Relaxed structures: Im-3m W(111) on P63mc ZnS(0001)A [4H polytype]

3 cells of W(111) on 4 of ZnS(0001)A, with [11-2] along [11-20]; the film is strained by −1.9% and −1.9% in the plane and +1.8% along its normal. The learned potential PET-MAD placed the film on the substrate, for up to three pairs of terminations. DFT then relaxed up to 6 Å on each side of the interface, with the rest of the substrate held and the rest of the film rigid, and the same atoms of each slab alone.

The interface (S32W39Zn32), relaxed in r2SCAN+rVV10:
103
Lattice="7.5918 0 0 -3.7959 6.5747 0 0 0 50.4" pbc="T T F"
S 3.794 2.159 7.423
S -1.864 5.505 7.425
S 1.863 5.505 7.425
Zn 3.795 0.009 8.302
Zn 2.279 3.515 8.358
Zn 5.309 3.516 8.356
Zn 3.794 6.139 8.357
S -0.002 0.02 10.621
S 3.795 0.003 10.648
S -1.886 3.282 10.621
S 1.881 3.282 10.62
Zn 1.915 1.089 11.406
Zn 5.675 1.089 11.405
Zn -0.002 4.406 11.405
Zn 3.793 4.386 11.417
S 1.898 1.096 13.738
S 5.694 1.096 13.738
S 0 4.383 13.738
S 3.796 4.383 13.738
Zn 0 0 14.517
Zn 3.796 0 14.517
Zn -1.898 3.287 14.517
Zn 1.898 3.287 14.517
S 0 0 16.84
S 3.796 0 16.84
S -1.898 3.287 16.84
S 1.898 3.287 16.84
Zn 0 2.192 17.62
Zn 3.796 2.192 17.62
Zn -1.898 5.479 17.62
Zn 1.898 5.479 17.62
S 0 2.192 19.95
S 3.796 2.192 19.95
S -1.898 5.479 19.95
S 1.898 5.479 19.95
Zn 0 0 20.73
Zn 3.796 0 20.73
Zn -1.898 3.287 20.73
Zn 1.898 3.287 20.73
S 0 0 23.053
S 3.796 0 23.053
S -1.898 3.287 23.053
S 1.898 3.287 23.053
Zn 1.898 1.096 23.832
Zn 5.694 1.096 23.832
Zn 0 4.383 23.832
Zn 3.796 4.383 23.832
S 1.881 1.087 26.145
S 3.789 4.374 26.134
S 5.673 1.17 26.177
S 0.022 4.404 26.191
Zn 1.926 3.275 26.94
Zn 3.768 6.557 26.887
Zn 3.794 0.035 26.967
Zn -1.907 3.379 26.971
S 3.521 6.441 29.144
S 3.726 0.044 29.269
Zn -0.078 2.099 29.335
S 1.97 3.127 29.263
S -1.89 3.556 29.436
Zn 4.159 2.068 30.405
Zn 1.112 4.937 30.399
Zn -2.12 6.184 30.369
S -0.269 1.807 31.751
W -1.603 4.124 32.123
W 2.193 2.008 32.316
W 2.173 6.399 32.363
W -2.825 6.353 33.031
W 4.705 2.039 33.09
W 0.883 4.226 33.07
W 3.458 4.222 33.97
W -0.352 6.395 33.982
W -0.354 2.042 34.139
W 2.201 2.026 34.909
W -1.623 4.229 34.924
W 2.179 6.391 34.922
W 4.72 2.027 35.888
W 0.915 4.21 35.882
W -2.877 6.408 35.872
W -0.342 2.021 36.825
W 3.447 4.216 36.789
W -0.345 6.411 36.788
W 2.184 2.025 37.743
W -1.612 4.217 37.743
W 2.184 6.409 37.743
W 4.715 2.025 38.673
W 0.919 4.217 38.673
W -2.877 6.408 38.673
W -0.346 2.025 39.602
W 3.45 4.217 39.602
W -0.346 6.408 39.602
W 2.185 2.025 40.535
W -1.611 4.216 40.535
W 2.185 6.408 40.535
W 4.716 2.023 41.498
W 0.921 4.215 41.498
W -2.875 6.406 41.498
W -0.343 2.024 42.324
W 3.453 4.216 42.324
W -0.343 6.407 42.324
W 2.185 2.025 43.075
W -1.611 4.217 43.075
W 2.185 6.408 43.075

The strained slab of Im-3m W(111) alone (W39), relaxed in r2SCAN+rVV10:
39
Lattice="7.5918 0 0 -3.7959 6.5747 0 0 0 24" pbc="T T F"
W 0.292 1.03 6.666
W 4.088 3.221 6.666
W 0.292 5.413 6.666
W 2.824 1.033 7.425
W -0.972 3.224 7.425
W 2.824 5.416 7.425
W 5.355 1.034 8.187
W 1.559 3.225 8.187
W -2.237 5.417 8.187
W 0.292 1.032 9.205
W 4.088 3.223 9.205
W 0.292 5.415 9.204
W 2.823 1.032 10.114
W -0.972 3.224 10.114
W 2.823 5.415 10.114
W 5.355 1.033 11.053
W 1.559 3.225 11.053
W -2.237 5.417 11.053
W 0.293 1.032 11.998
W 4.088 3.224 11.998
W 0.293 5.415 11.998
W 2.824 1.032 12.929
W -0.972 3.223 12.929
W 2.824 5.415 12.929
W 5.355 1.032 13.857
W 1.559 3.223 13.857
W -2.237 5.415 13.857
W 0.294 1.031 14.79
W 4.09 3.223 14.79
W 0.294 5.414 14.79
W 2.825 1.03 15.753
W -0.971 3.221 15.753
W 2.825 5.413 15.753
W 5.357 1.031 16.579
W 1.561 3.222 16.579
W -2.235 5.414 16.579
W 0.293 1.032 17.33
W 4.089 3.224 17.33
W 0.293 5.415 17.33

The interface (S32W39Zn32), relaxed in r2SCAN+rVV10:
103
Lattice="7.5918 0 0 -3.7959 6.5747 0 0 0 50.4" pbc="T T F"
S -1.9 3.336 7.433
S -3.764 6.56 7.432
S -0.039 6.561 7.434
Zn -1.901 5.486 8.321
Zn -0.384 1.977 8.362
Zn 4.178 1.977 8.363
Zn 1.894 5.923 8.364
S 0.001 2.197 10.634
S 3.793 2.196 10.634
S 1.897 5.48 10.636
S -1.899 5.483 10.675
Zn -1.899 3.304 11.427
Zn 1.897 3.291 11.412
Zn -3.784 6.572 11.427
Zn -0.013 6.571 11.427
S 0 0 13.751
S 3.796 0 13.751
S -1.898 3.287 13.751
S 1.898 3.287 13.751
Zn 1.898 1.096 14.53
Zn 5.694 1.096 14.53
Zn 0 4.383 14.53
Zn 3.796 4.383 14.53
S 1.898 1.096 16.86
S 5.694 1.096 16.86
S 0 4.383 16.86
S 3.796 4.383 16.86
Zn 0 0 17.64
Zn 3.796 0 17.64
Zn -1.898 3.287 17.64
Zn 1.898 3.287 17.64
S 0 0 19.963
S 3.796 0 19.963
S -1.898 3.287 19.963
S 1.898 3.287 19.963
Zn 0 2.192 20.742
Zn 3.796 2.192 20.742
Zn -1.898 5.479 20.742
Zn 1.898 5.479 20.742
S 0 2.192 23.073
S 3.796 2.192 23.073
S -1.898 5.479 23.073
S 1.898 5.479 23.073
Zn 0 0 23.852
Zn 3.796 0 23.852
Zn -1.898 3.287 23.852
Zn 1.898 3.287 23.852
S 3.742 6.546 26.148
S 3.79 0.054 26.157
S -1.856 3.307 26.182
S 1.871 3.303 26.224
Zn 1.844 1.039 26.923
Zn 5.692 1.119 26.98
Zn 3.84 4.377 26.961
Zn -0.026 4.487 26.993
S 1.618 0.927 29.2
S 5.644 1.116 29.267
Zn 1.82 3.177 29.279
S 3.889 4.184 29.293
S 0.024 4.642 29.414
Zn 3.599 0.728 30.389
Zn -1.47 3.134 30.4
Zn 3.062 6.029 30.401
S 1.658 3.007 31.741
W 0.361 5.272 32.141
W 0.345 0.969 32.328
W 4.141 3.152 32.289
W 2.926 0.931 33.037
W -0.929 3.169 33.076
W 2.851 5.367 33.065
W 5.406 0.963 33.972
W -2.173 5.36 33.96
W 1.61 3.178 34.133
W 0.344 0.955 34.907
W 4.163 3.166 34.9
W 0.339 5.366 34.912
W 2.88 0.972 35.863
W -0.911 3.165 35.874
W 2.877 5.349 35.871
W 5.412 0.974 36.777
W 1.618 3.159 36.814
W -2.183 5.354 36.777
W 0.349 0.971 37.731
W 4.145 3.163 37.731
W 0.349 5.355 37.731
W 2.88 0.971 38.662
W -0.916 3.163 38.662
W 2.88 5.354 38.662
W 5.412 0.971 39.591
W 1.616 3.163 39.591
W -2.18 5.354 39.591
W 0.35 0.971 40.524
W 4.146 3.162 40.524
W 0.35 5.354 40.524
W 2.882 0.969 41.486
W -0.914 3.161 41.486
W 2.882 5.352 41.486
W 5.414 0.97 42.312
W 1.618 3.162 42.312
W -2.178 5.353 42.312
W 0.35 0.971 43.063
W 4.146 3.163 43.063
W 0.35 5.354 43.063
